Relaxed structures from a DFT study of one Xe atom in organosilicate glass (SiCOH) with two methyl groups to three Si (modelled as Si27C18O45H54)

They can include metastable forms, forms that only their symmetry keeps from distorting, and reference structures, such as a clean host or a free molecule. Many lattices were held, and may come from another functional. Learned potentials proposed many of the starting structures, and made any amorphous part.

A cell of the film (18 C, 54 H, 45 O and 27 Si atoms), relaxed in r2SCAN+rVV10:
144
Lattice="12.2926 -0.1886 -0.4651 -0.1906 12.2777 -0.1508 -0.4662 -0.141 12.1896" pbc="T T T"
O 11.075 10.463 -0.251
C 3.082 7.047 -0.189
O 5.148 8.957 -0.154
O 10.486 2.586 -0.032
H 9.001 5.233 0.05
Si 2.158 11.356 -0.023
Si 5.021 0.534 0.063
H 3.772 6.31 0.237
H 2.079 6.812 0.181
O 0.813 2.454 0.317
H 10.74 5.299 0.329
Si 3.608 8.733 0.302
H 8.757 12.091 0.308
O 3.557 0.066 0.573
O 5.483 3.665 0.623
C 9.771 5.585 0.746
Si 11.796 2.077 0.793
O 7.977 2.711 0.773
Si 9.626 7.392 0.933
O 7.138 10.237 0.987
Si 11.839 11.218 0.951
O 11.622 0.494 1.121
O 1.145 11.234 1.226
O 5.867 1.163 1.303
Si 6.501 2.673 1.421
O 8.116 7.81 1.403
H 9.631 5.048 1.687
O 3.46 8.978 1.892
O 10.662 8.014 2.052
Si 7.645 9.194 2.118
C 11.996 3.015 2.363
O 11.442 10.551 2.366
H -0.163 4.275 2.645
H 7.409 0.082 2.942
H 1.887 6.437 2.854
H 0.742 7.79 2.884
O 8.947 9.814 2.871
H 2.546 0.489 3.037
H 11.119 2.891 3.006
O 6.6 3.113 2.961
Si 10.516 9.364 2.976
H 3.556 3.418 3.068
O 6.468 8.945 3.171
H 0.581 2.842 3.375
C 1.618 7.361 3.379
Si 3.059 8.501 3.391
H 4.172 5.024 3.505
H 9.008 4.518 3.782
C 4.039 3.998 3.864
C 7.629 0.158 4.01
O 4.324 7.68 4.011
C 2.317 0.369 4.098
H 1.25 0.144 4.199
H 8.274 1.031 4.165
H 8.003 11.549 4.152
Si 5.669 3.267 4.304
O 2.753 9.833 4.269
O 6.725 6.625 4.367
H 1.328 7.08 4.397
Si 5.877 8.01 4.364
O 4.743 11.563 4.383
H 9.709 5.997 4.462
H 2.522 1.318 4.607
H 3.363 4.026 4.724
C 9.113 5.109 4.699
C 11.018 9.089 4.72
Si 3.16 11.342 4.725
Si 6.109 0.303 5.023
O 5.485 1.811 4.989
H 10.464 8.268 5.185
H -0.204 9.06 5.249
O 6.504 4.195 5.343
Si 7.436 5.528 5.335
H 10.824 9.997 5.303
H 9.67 4.505 5.422
H 5.337 9.76 5.949
C 5.962 8.865 5.978
H 6.979 9.171 6.232
O 2.967 11.444 6.334
O 6.503 -0.041 6.562
H 8.383 2.216 6.635
H 4.489 5.253 6.703
O 7.495 6.125 6.836
H 5.601 8.22 6.785
H 11.906 0.45 7.312
H 3.541 3.926 7.4
C 8.826 2.211 7.636
C 4.07 4.857 7.632
H 9.426 1.302 7.735
H 9.498 3.071 7.713
H 3.221 8.674 7.729
H 11.776 11.043 7.706
H 1.563 9.251 7.949
Si 3.169 11.111 7.904
H 3.336 5.578 8.011
Si 6.201 11.828 7.961
C 2.601 9.398 8.27
O 7.305 10.689 8.289
O 4.734 11.261 8.308
H 9.966 5.879 8.409
Si 7.592 6.476 8.418
O 6.402 3.394 8.455
O 7.605 8.089 8.563
C -0.328 -0.004 8.661
H 11.055 -0.049 8.79
O 2.529 -0.052 8.895
Si 7.483 2.276 8.899
Si 5.37 4.563 8.898
O 6.724 0.843 9.022
C 9.137 5.757 9.115
O 6.248 5.916 9.157
H 9.026 4.692 9.331
H 11.428 7.714 9.303
H 2.662 9.176 9.339
Si 7.703 9.508 9.311
Si 1.17 0.367 9.664
H 0.651 4.96 9.809
O 9.231 9.756 9.783
H 11.444 3.976 9.863
O 1.25 1.947 10.033
C 11.733 8.463 10.041
H 0.003 9.436 9.993
H 9.413 6.248 10.052
O 4.643 4.125 10.281
O 8.073 2.66 10.376
O 6.719 9.516 10.585
C 0.149 4.476 10.653
H 2.621 6.773 10.915
Si 10.253 9.141 10.888
O 0.882 11.797 10.902
H 9.209 -0.213 11.04
H 7.457 -0.115 11.212
O 4.397 1.591 11.157
H 0.125 8.171 11.211
Si 1.097 3.017 11.25
H 0.02 5.226 11.44
Si 4.152 3.183 11.474
O 5.118 11.39 11.482
C 8.403 0.165 11.676
O 9.475 7.958 11.69
Si 8.499 1.983 11.8
O 2.585 3.446 11.758
O 2.257 9.756 11.762
Si 5.799 9.955 11.817

A cell of the film with one added Xe (18 C, 54 H, 45 O, 27 Si and 1 Xe atoms), relaxed in r2SCAN+rVV10:
145
Lattice="12.0639 -0.3809 0.3076 -0.384 12.4813 -0.1706 0.303 -0.1637 11.7878" pbc="T T T"
H 4.978 11.147 0.121
H 6.705 10.758 0.241
Si 6.766 0.706 0.294
O 5.493 1.707 0.255
Si 3.962 2.238 0.275
H 10.914 2.451 0.309
C 11.878 2.963 0.354
H 0.499 2.704 0.615
O 8.831 8.993 0.591
C 5.93 11.462 0.56
Si 7.511 5.061 0.654
O 11.649 11.815 0.656
O 2.975 1.068 0.831
O 2.247 8.031 0.83
O 1.204 5.605 0.944
O 0.226 9.696 0.925
Si 11.76 4.632 1.119
O 8.066 6.506 1.102
O 6.008 4.913 1.237
O 8.398 3.857 1.313
O 7.821 1.24 1.412
O 3.85 3.432 1.371
Si 0.057 11.187 1.531
H 5.846 11.362 1.647
O 3.697 6.039 1.656
Si 2.209 6.645 1.654
Si 8.53 7.909 1.778
Si 4.59 4.734 1.955
O 1.488 11.684 2.112
Si 8.347 2.514 2.214
H 10.86 7.351 2.295
Si 2.626 0.644 2.371
O 11.1 4.592 2.609
O 7.282 8.559 2.625
O 9.863 2.261 2.761
C 9.975 7.638 2.867
O 1.588 1.728 3.015
O 11.025 10.818 3.014
H 4.871 1.314 3.136
H 4.264 12.038 3.101
O 1.718 6.894 3.17
C 4.155 0.526 3.394
H 10.222 8.553 3.408
O 7.412 2.748 3.527
Si 10.586 3.451 3.63
O 4.767 4.545 3.56
H 9.778 6.846 3.595
O 5.767 6.911 3.998
H 8.949 0.073 4.12
Si 6.638 8.276 4.074
H 8.289 10.832 4.232
Si 0.729 1.955 4.384
O 3.006 8.896 4.353
H 3.92 0.649 4.454
O 11.815 2.854 4.469
Si 1.827 7.781 4.501
O 5.609 9.461 4.505
Si 10.651 11.395 4.494
O 9.436 4.034 4.636
C 8.845 11.707 4.583
Si 5.52 5.462 4.662
O 0.409 8.484 4.755
Si 7.891 3.53 4.885
O 11.89 0.259 4.975
O 6.94 4.827 5.084
O 7.819 8.121 5.156
Si 4.213 9.374 5.349
H 2.517 3.12 5.592
O 11.108 10.299 5.596
H 8.533 11.906 5.613
H 2.89 11.401 5.653
C 1.809 2.319 5.831
O 2.228 6.831 5.767
O 4.593 5.605 5.978
H 4.6 11.732 5.977
C 3.799 11.002 6.114
H 2.377 1.44 6.153
Si 11.522 8.84 6.156
H 6.747 1.908 6.278
O 10.189 7.923 6.326
H 8.499 1.697 6.433
C 7.702 2.441 6.353
O 4.353 8.203 6.502
Si 3.615 6.738 6.632
Si 8.595 8.108 6.58
H 1.199 2.649 6.679
H 8.218 5.779 7.226
H 3.618 10.889 7.186
H 7.676 3.036 7.271
O 8.37 9.575 7.252
H 1.179 10.158 7.297
C 0.375 9.426 7.433
C 7.982 6.755 7.661
H 6.895 6.811 7.791
H 0.83 8.488 7.768
H 5.896 11.364 8.009
H 12.052 6.047 8.299
H 2.792 5.284 8.384
C 3.284 6.262 8.368
H 5.607 9.658 8.391
H 0.238 -0.024 8.536
H 11.794 9.408 8.546
H 10.84 1.758 8.646
H 9.218 2.455 8.558
H 8.453 6.818 8.647
Si 7.968 10.291 8.645
C 6.15 10.556 8.702
O 8.753 11.726 8.692
H 10.85 4.912 8.909
H 4.221 6.169 8.924
H 2.643 6.976 8.895
H 0.489 5.079 9.021
C 9.933 1.97 9.222
C 11.77 5.447 9.169
H 1.288 12.154 9.363
C 0.677 0.122 9.53
H 0.806 1.198 9.691
H 3.715 1.796 9.682
H 5.8 10.847 9.695
H 1.879 10.258 9.819
O 8.472 9.357 9.885
Si 9.259 0.435 9.973
H 10.194 2.681 10.012
H 4.5 3.353 9.993
H 7.159 5.313 10.088
H 8.833 4.764 10.218
H 3.393 9.454 10.225
C 3.77 2.635 10.384
H 2.793 3.126 10.412
H 7.51 3.603 10.415
O 10.225 7.444 10.426
O 7.788 0.677 10.624
C 7.826 4.633 10.623
Si 11.505 6.465 10.68
O 0.73 7.773 10.714
C 2.513 9.942 10.652
O 10.883 9.983 10.711
H 0.503 3.272 10.813
Si 9.678 8.907 10.862
Si 11.253 11.552 10.985
Xe 5.675 7.759 11.131
O 10.25 -0.075 11.169
H 2.84 10.831 11.201
Si 1.558 8.768 11.698
O 11.207 5.493 11.961

A cell of the film with one added Xe (18 C, 54 H, 45 O, 27 Si and 1 Xe atoms), relaxed in r2SCAN+rVV10:
145
Lattice="12.0639 -0.3809 0.3076 -0.384 12.4813 -0.1706 0.303 -0.1637 11.7878" pbc="T T T"
Si 3.984 2.417 0.324
C 11.772 2.926 0.263
C 5.704 11.391 0.293
H 0.379 2.661 0.535
H 6.586 10.837 0.633
Si 7.389 5.247 0.737
O 11.653 11.87 0.701
O 8.935 9.004 0.755
O 2.915 1.366 0.948
O 2.205 7.898 0.868
O 0.375 9.768 0.878
O 8.064 3.79 1.047
Si 11.636 4.59 1.025
O 1.067 5.525 1.018
O 8.371 6.46 1.12
H 4.959 11.355 1.095
O 7.415 1.221 1.317
O 4.503 3.353 1.55
Si 0.166 11.234 1.52
O 3.564 5.821 1.645
O 6.109 5.423 1.716
Si 2.124 6.522 1.703
Si 8.725 7.843 1.89
Si 8.009 2.514 2.042
O 1.589 11.79 2.067
Si 4.699 4.819 2.179
H 11.082 7.361 2.302
Si 2.582 0.806 2.441
O 10.833 4.551 2.441
O 9.528 2.253 2.595
O 7.442 8.315 2.794
C 10.219 7.616 2.922
O 11.187 10.774 3.042
O 1.43 1.762 3.087
O 1.699 6.79 3.239
H 4.715 -0.094 3.309
H 4.669 1.677 3.393
O 7.11 2.835 3.363
C 4.073 0.768 3.519
Si 10.296 3.425 3.456
H 10.469 8.531 3.459
H 10.078 6.811 3.647
O 4.642 4.703 3.795
H 8.434 10.518 3.86
H 8.892 -0.205 3.966
O 11.498 2.808 4.312
Si 6.92 8.126 4.306
O 3.323 8.617 4.258
Si 0.471 2 4.38
C 8.813 11.401 4.38
O 9.166 4.059 4.456
O 6.158 6.716 4.478
Si 1.982 7.727 4.514
Si 10.643 11.311 4.477
H 3.777 0.713 4.57
O 5.854 9.294 4.685
Si 7.745 3.3 4.803
O 0.725 8.698 4.752
O 11.686 0.273 4.997
Si 5.522 5.336 4.998
O 8.187 8.185 5.291
Si 4.371 9.243 5.352
H 8.342 11.447 5.365
O 6.7 4.338 5.471
H 2.882 11.182 5.479
H 2.114 3.33 5.628
O 11.148 10.287 5.627
H 4.573 11.681 5.628
H 7.324 1.065 5.72
H 9.043 1.476 5.826
O 2.251 6.823 5.85
C 8.029 1.875 5.928
C 1.436 2.502 5.863
C 3.849 10.915 5.917
Si 11.762 8.898 6.179
H 2.033 1.67 6.25
O 4.568 5.578 6.275
O 10.569 7.802 6.361
O 4.361 8.199 6.624
H 0.764 2.833 6.662
Si 8.984 7.967 6.685
Si 3.584 6.765 6.806
H 7.883 2.179 6.966
H 3.754 10.937 7.007
H 8.64 5.577 7.083
H 6.248 10.817 7.334
H 1.301 10.376 7.368
O 8.837 9.338 7.541
C 0.574 9.563 7.465
C 8.358 6.503 7.593
H 7.266 6.515 7.681
H 1.111 8.665 7.787
Xe 4.912 1.762 7.86
H 11.931 6.243 8.183
H 9.185 2.377 8.447
H 5.795 9.469 8.383
C 6.342 10.417 8.35
H 0.295 -0.025 8.581
C 3.203 6.436 8.566
H 8.78 6.495 8.601
H 11.936 9.451 8.57
H 10.854 1.865 8.73
H 2.836 5.412 8.693
Si 8.132 10.207 8.702
O 8.882 11.662 8.713
H 10.823 5.029 8.821
H 0.488 5.269 8.836
C 11.729 5.603 9.047
H 2.458 7.119 8.981
H 5.862 11.128 9.027
C 9.873 1.99 9.2
H 4.12 6.53 9.16
H 1.303 12.06 9.436
C 0.726 0.1 9.58
H 0.926 1.165 9.739
H 2.246 10.128 9.793
Si 9.281 0.418 9.95
H 9.969 2.746 9.987
H 2.943 2.673 10.093
H 8.152 4.977 10.133
O 8.374 9.442 10.13
H 4.223 3.884 10.27
H 3.633 9.183 10.348
H 6.781 6.049 10.446
O 10.199 7.525 10.45
O 7.772 0.59 10.516
H 6.574 4.28 10.494
Si 11.486 6.535 10.614
H 0.414 3.227 10.728
C 7.251 5.105 10.741
O 0.72 7.811 10.706
C 2.766 9.762 10.683
C 3.49 3.283 10.817
O 10.855 10.037 10.775
Si 9.663 8.959 10.99
Si 11.256 11.598 11.028
O 10.27 0.004 11.188
H 5.594 10.696 11.22
H 2.783 3.966 11.298
H 3.133 10.624 11.251
O 5.568 1.43 11.552
Si 1.639 8.717 11.696
O 11.198 5.475 11.816
Si 6.853 0.479 11.851
H 11.107 2.26 11.995

A cell of the film with one added Xe (18 C, 54 H, 45 O, 27 Si and 1 Xe atoms), relaxed in r2SCAN+rVV10:
145
Lattice="12.0639 -0.3809 0.3076 -0.384 12.4813 -0.1706 0.303 -0.1637 11.7878" pbc="T T T"
Si 1.24 8.83 0.065
Si 3.997 2.576 0.224
O 10.787 5.649 0.221
C 11.637 2.936 0.312
H 0.174 2.604 0.582
O 3.121 1.293 0.709
Si 7.339 5.316 0.719
H 4.864 11.619 0.691
O 8.938 9.021 0.81
O 0.231 9.792 0.906
O 11.322 11.844 0.906
O 7.994 3.84 0.99
O 7.269 1.276 1.132
O 1.99 7.874 1.14
Si 11.491 4.543 1.186
O 0.921 5.453 1.232
O 8.315 6.492 1.214
O 4.434 3.362 1.588
O 6.009 5.467 1.632
Si 0.092 11.246 1.59
O 3.451 5.8 1.702
O 1.581 11.835 1.834
Si 7.896 2.518 1.918
Si 1.997 6.449 1.883
Si 8.722 7.874 1.952
Si 2.7 0.79 2.202
Si 4.645 4.843 2.193
H 11.075 7.35 2.335
O 9.388 2.124 2.446
O 10.682 4.4 2.603
O 1.635 1.877 2.795
O 7.462 8.389 2.857
C 10.225 7.614 2.968
H 4.338 12.185 2.956
O 7.011 2.841 3.247
C 4.139 0.607 3.334
H 4.805 1.472 3.268
O 11.391 10.758 3.308
Si 10.201 3.113 3.465
O 1.663 6.629 3.456
H 10.497 8.517 3.518
H 10.08 6.799 3.683
O 4.669 4.779 3.811
O 11.439 2.353 4.119
Si 0.806 2.073 4.186
H 9.516 0.138 4.265
O 3.431 8.418 4.312
H 3.776 0.534 4.364
Si 6.979 8.173 4.373
O 6.271 6.734 4.545
O 9.141 3.513 4.642
Si 2.051 7.62 4.659
O 0.519 0.596 4.818
Si 7.56 3.077 4.774
O 5.888 9.307 4.774
Si 11.162 11.445 4.769
O 0.889 8.697 4.903
H 8.757 11.092 4.919
C 9.416 11.968 4.927
H 1.756 4.181 4.957
Si 5.59 5.358 5.014
H 7.602 0.672 5.346
C 1.72 3.158 5.348
O 8.263 8.285 5.334
O 6.745 4.315 5.419
Si 4.396 9.177 5.403
H 2.753 2.824 5.479
H 2.784 11.041 5.456
H 4.454 11.621 5.583
H 6.106 1.493 5.791
C 7.197 1.587 5.78
O 11.511 10.369 5.923
C 3.766 10.831 5.894
H 9.645 0.016 6.043
O 2.308 6.757 6.021
Si -0.123 9.253 6.047
H 1.241 3.191 6.332
O 4.67 5.578 6.323
O 10.67 7.856 6.351
Si 9.086 7.952 6.692
O 4.415 8.181 6.715
H 7.529 1.664 6.819
H 8.77 5.528 6.85
Si 3.682 6.729 6.917
H 3.674 10.88 6.982
H 6.34 10.537 7.183
C 8.505 6.395 7.463
H 7.418 6.386 7.603
O 8.932 9.236 7.662
C 0.686 9.344 7.695
H 1.493 10.084 7.668
Xe 4.064 1.421 8.02
H 9.5 2.107 7.98
H 1.114 8.386 8
C 6.364 10.325 8.259
H 11.881 6.125 8.355
H 8.971 6.289 8.446
H 5.759 9.433 8.438
H 11.1 1.574 8.518
H -0.026 9.656 8.467
C 3.337 6.389 8.68
Si 8.127 10.133 8.73
O 8.841 11.598 8.709
H 0.594 -0.105 8.827
H 2.912 5.388 8.791
H 5.903 11.175 8.768
C 10.092 1.833 8.859
H 10.835 4.872 9.019
H 0.503 5.22 9.055
H 2.634 7.105 9.115
C 11.704 5.502 9.236
H 4.264 6.424 9.262
H 10.169 2.716 9.501
Si 9.33 0.451 9.803
C 0.85 0.049 9.882
H 2.37 9.927 9.922
H 1.391 11.983 9.918
H 1.061 1.112 10.037
H 8.198 5.099 10.135
H 2.779 2.98 10.164
O 8.311 9.409 10.191
O 7.842 0.876 10.297
H 4.044 4.197 10.372
H 6.555 4.52 10.399
H 6.909 6.27 10.439
O 10.169 7.509 10.522
C 7.284 5.277 10.71
H 3.679 9.025 10.705
H 5.064 11.27 10.729
H 0.365 3.304 10.823
Si 11.42 6.487 10.765
O 0.672 7.74 10.841
O 10.778 10.061 10.782
C 3.36 3.532 10.906
C 2.78 9.623 10.889
Si 9.623 8.952 11.035
O 10.234 0.068 11.112
Si 11.168 11.607 11.134
O 5.64 1.862 11.271
H 3.081 10.52 11.438
Si 6.799 0.745 11.536
H 2.675 4.147 11.494
C 5.737 11.532 11.547
H 6.538 10.786 11.586
H 10.965 2.315 11.924

A cell of the film with one added Xe (18 C, 54 H, 45 O, 27 Si and 1 Xe atoms), relaxed in r2SCAN+rVV10:
145
Lattice="12.0639 -0.3809 0.3076 -0.384 12.4813 -0.1706 0.303 -0.1637 11.7878" pbc="T T T"
Si 1.344 8.894 -0.069
Si 3.992 2.428 0.343
C 11.774 2.945 0.278
C 5.733 11.416 0.286
H 0.377 2.677 0.551
H 6.63 10.845 0.553
Si 7.383 5.261 0.75
O 11.661 11.885 0.712
O 8.928 9.035 0.754
O 2.215 7.912 0.889
O 0.382 9.782 0.897
O 2.926 1.37 0.96
Si 11.637 4.609 1.041
O 1.067 5.545 1.033
O 8.083 3.821 1.081
O 8.348 6.497 1.099
H 5.046 11.37 1.139
O 7.418 1.253 1.329
Si 0.164 11.249 1.536
O 4.517 3.354 1.575
O 6.111 5.432 1.74
O 3.565 5.818 1.657
Si 2.131 6.533 1.72
Si 8.707 7.871 1.884
Si 8.02 2.536 2.064
O 1.581 11.808 2.094
Si 4.702 4.824 2.201
H 11.065 7.387 2.307
Si 2.594 0.817 2.456
O 10.837 4.569 2.458
O 9.538 2.267 2.614
O 7.424 8.341 2.789
C 10.195 7.632 2.922
O 11.174 10.787 3.049
O 1.46 1.793 3.103
H 4.745 1.613 3.341
O 1.715 6.801 3.258
H 4.675 -0.16 3.357
O 7.121 2.849 3.387
C 4.094 0.753 3.523
Si 10.307 3.439 3.473
H 10.438 8.541 3.473
H 10.05 6.818 3.636
O 4.641 4.713 3.817
H 8.43 10.548 3.913
H 8.898 -0.175 3.999
O 11.515 2.826 4.323
Si 6.91 8.15 4.305
O 3.315 8.649 4.28
Si 0.491 2.02 4.391
C 8.821 11.436 4.418
O 9.181 4.07 4.477
O 6.142 6.744 4.48
Si 1.983 7.743 4.533
Si 10.651 11.332 4.49
H 3.809 0.778 4.579
O 5.85 9.322 4.693
Si 7.754 3.324 4.825
O 0.714 8.696 4.767
O 11.711 0.289 4.997
Si 5.525 5.36 5.012
O 8.184 8.199 5.281
Si 4.37 9.272 5.369
H 8.365 11.494 5.409
O 6.714 4.374 5.481
H 2.892 11.22 5.49
O 11.163 10.309 5.638
H 2.134 3.34 5.652
H 4.584 11.707 5.66
H 7.323 1.096 5.752
H 9.04 1.506 5.878
C 1.447 2.518 5.881
O 2.261 6.842 5.869
C 3.853 10.944 5.938
C 8.025 1.907 5.964
Si 11.761 8.915 6.194
H 2.034 1.68 6.271
O 4.579 5.603 6.295
O 10.555 7.836 6.383
O 4.367 8.225 6.64
H 0.772 2.852 6.676
Si 8.967 8.005 6.687
Si 3.595 6.789 6.824
H 7.864 2.218 6.998
H 3.746 10.961 7.026
H 8.616 5.62 7.124
H 1.314 10.383 7.373
H 6.229 10.864 7.364
O 8.805 9.39 7.518
C 0.579 9.578 7.477
C 8.334 6.556 7.618
H 7.241 6.572 7.702
Xe 4.893 1.831 7.849
H 1.11 8.677 7.8
H 11.944 6.265 8.204
H 9.233 2.391 8.43
H 5.785 9.522 8.424
C 6.335 10.468 8.38
H 0.313 0.006 8.593
C 3.214 6.461 8.585
H 8.754 6.564 8.627
H 11.948 9.477 8.583
H 2.845 5.438 8.709
Si 8.129 10.247 8.704
O 8.889 11.697 8.719
H 10.896 1.892 8.762
H 10.827 5.055 8.833
H 0.491 5.282 8.852
H 2.471 7.145 9.001
C 11.736 5.622 9.064
H 5.867 11.184 9.06
C 9.903 2.017 9.205
H 4.131 6.551 9.179
H 1.317 12.07 9.446
C 0.744 0.119 9.595
H 0.953 1.18 9.763
H 2.249 10.129 9.808
Si 9.3 0.451 9.957
H 9.975 2.784 9.985
H 2.95 2.715 10.115
H 8.129 5.024 10.141
O 8.39 9.464 10.119
H 4.228 3.926 10.317
H 3.646 9.207 10.377
O 7.793 0.637 10.526
H 6.62 4.195 10.521
H 6.675 5.975 10.465
O 10.209 7.546 10.463
Si 11.492 6.552 10.633
H 0.418 3.246 10.745
O 0.729 7.823 10.729
C 2.771 9.779 10.704
C 7.227 5.076 10.758
O 10.865 10.058 10.782
C 3.497 3.311 10.851
Si 9.67 8.982 10.992
Si 11.269 11.618 11.037
O 10.285 0.026 11.193
H 5.557 10.744 11.235
H 2.788 3.983 11.345
H 3.124 10.65 11.265
O 5.573 1.445 11.555
O 11.197 5.493 11.834
Si 6.869 0.509 11.856
H 11.108 2.28 12.006

A cell of the film with one added Xe (18 C, 54 H, 45 O, 27 Si and 1 Xe atoms), relaxed in r2SCAN+rVV10:
145
Lattice="12.0639 -0.3809 0.3076 -0.384 12.4813 -0.1706 0.303 -0.1637 11.7878" pbc="T T T"
H 5 11.099 0.127
O 5.483 1.664 0.243
H 6.732 10.734 0.244
Si 6.764 0.677 0.287
Si 3.96 2.219 0.27
H 10.896 2.44 0.297
C 11.864 2.943 0.341
H 0.477 2.678 0.605
Si 7.511 5.048 0.649
O 8.84 8.977 0.586
C 5.949 11.43 0.561
O 11.643 11.794 0.647
O 2.96 1.056 0.817
O 2.246 8.003 0.806
O 1.204 5.579 0.932
O 0.227 9.672 0.902
Si 11.758 4.612 1.105
O 8.072 6.489 1.098
O 6.011 4.902 1.239
O 8.399 3.84 1.299
O 7.817 1.223 1.401
O 3.866 3.405 1.376
Si 0.057 11.161 1.515
Si 2.206 6.623 1.64
H 5.871 11.334 1.649
O 3.693 6.014 1.651
Si 8.537 7.893 1.773
Si 4.593 4.715 1.955
O 1.49 11.657 2.09
Si 8.344 2.497 2.202
H 10.867 7.34 2.294
Si 2.62 0.62 2.355
O 11.099 4.572 2.596
O 7.289 8.544 2.619
O 9.86 2.242 2.749
C 9.979 7.617 2.864
O 1.582 1.697 3.008
O 11.03 10.789 3.002
H 4.868 1.288 3.115
H 4.264 12.011 3.068
O 1.712 6.887 3.151
C 4.154 0.497 3.37
H 10.219 8.526 3.418
O 7.41 2.736 3.516
Si 10.586 3.43 3.617
O 4.768 4.531 3.561
H 9.78 6.816 3.582
O 5.777 6.892 3.99
H 8.949 0.053 4.095
Si 6.643 8.261 4.067
H 8.284 10.81 4.191
O 3.004 8.885 4.34
H 3.923 0.612 4.432
Si 0.722 1.928 4.375
O 11.814 2.831 4.455
Si 1.827 7.766 4.487
O 5.609 9.443 4.495
Si 10.644 11.369 4.478
O 9.438 4.017 4.622
C 8.838 11.681 4.554
Si 5.526 5.446 4.66
O 0.409 8.465 4.751
Si 7.895 3.511 4.875
O 11.878 0.235 4.966
O 6.944 4.807 5.083
O 7.822 8.11 5.151
Si 4.211 9.36 5.337
H 2.496 3.103 5.592
O 11.096 10.275 5.585
H 2.892 11.39 5.642
H 8.517 11.874 5.582
O 2.234 6.811 5.746
C 1.802 2.287 5.823
O 4.602 5.595 5.977
H 4.604 11.72 5.956
H 2.385 1.413 6.128
Si 11.519 8.822 6.149
C 3.802 10.991 6.099
H 6.778 1.858 6.257
C 7.72 2.413 6.337
O 10.19 7.902 6.326
H 8.533 1.687 6.419
O 4.347 8.192 6.493
Si 3.615 6.725 6.622
Si 8.595 8.088 6.576
H 1.191 2.595 6.679
H 8.231 5.757 7.225
H 3.627 10.881 7.173
H 7.677 3.004 7.257
O 8.367 9.553 7.252
H 1.187 10.138 7.28
C 0.374 9.417 7.424
C 7.981 6.733 7.653
H 6.893 6.778 7.772
H 0.817 8.479 7.771
H 5.891 11.347 7.997
H 12.046 6.029 8.284
H 2.784 5.272 8.375
C 3.275 6.251 8.357
H 5.599 9.645 8.397
H 0.254 -0.048 8.527
H 11.797 9.417 8.532
H 10.825 1.745 8.63
H 9.204 2.449 8.566
H 8.441 6.805 8.643
Si 7.963 10.276 8.64
C 6.146 10.545 8.697
O 8.751 11.709 8.681
H 10.824 4.912 8.884
H 4.209 6.163 8.92
H 2.629 6.966 8.877
H 0.458 5.047 9
C 9.925 1.956 9.218
C 11.752 5.429 9.15
H 1.296 12.164 9.375
C 0.677 0.113 9.525
H 0.785 1.192 9.679
H 3.724 1.814 9.669
H 5.799 10.847 9.688
H 1.868 10.268 9.823
O 8.465 9.346 9.886
Si 9.254 0.417 9.964
H 10.196 2.66 10.012
H 4.512 3.364 10.01
H 7.143 5.309 10.091
H 8.819 4.764 10.205
H 3.372 9.419 10.171
C 3.778 2.641 10.385
H 2.803 3.137 10.419
H 7.502 3.597 10.402
O 10.22 7.43 10.412
O 7.782 0.652 10.616
C 7.815 4.627 10.616
C 2.514 9.917 10.632
Si 11.499 6.447 10.663
O 0.729 7.752 10.69
O 10.883 9.967 10.694
H 0.493 3.243 10.8
Si 9.677 8.892 10.854
Si 11.25 11.536 10.974
Xe 5.664 7.748 11.118
O 10.245 -0.094 11.159
H 2.877 10.785 11.193
Si 1.559 8.743 11.676
O 11.208 5.478 11.948
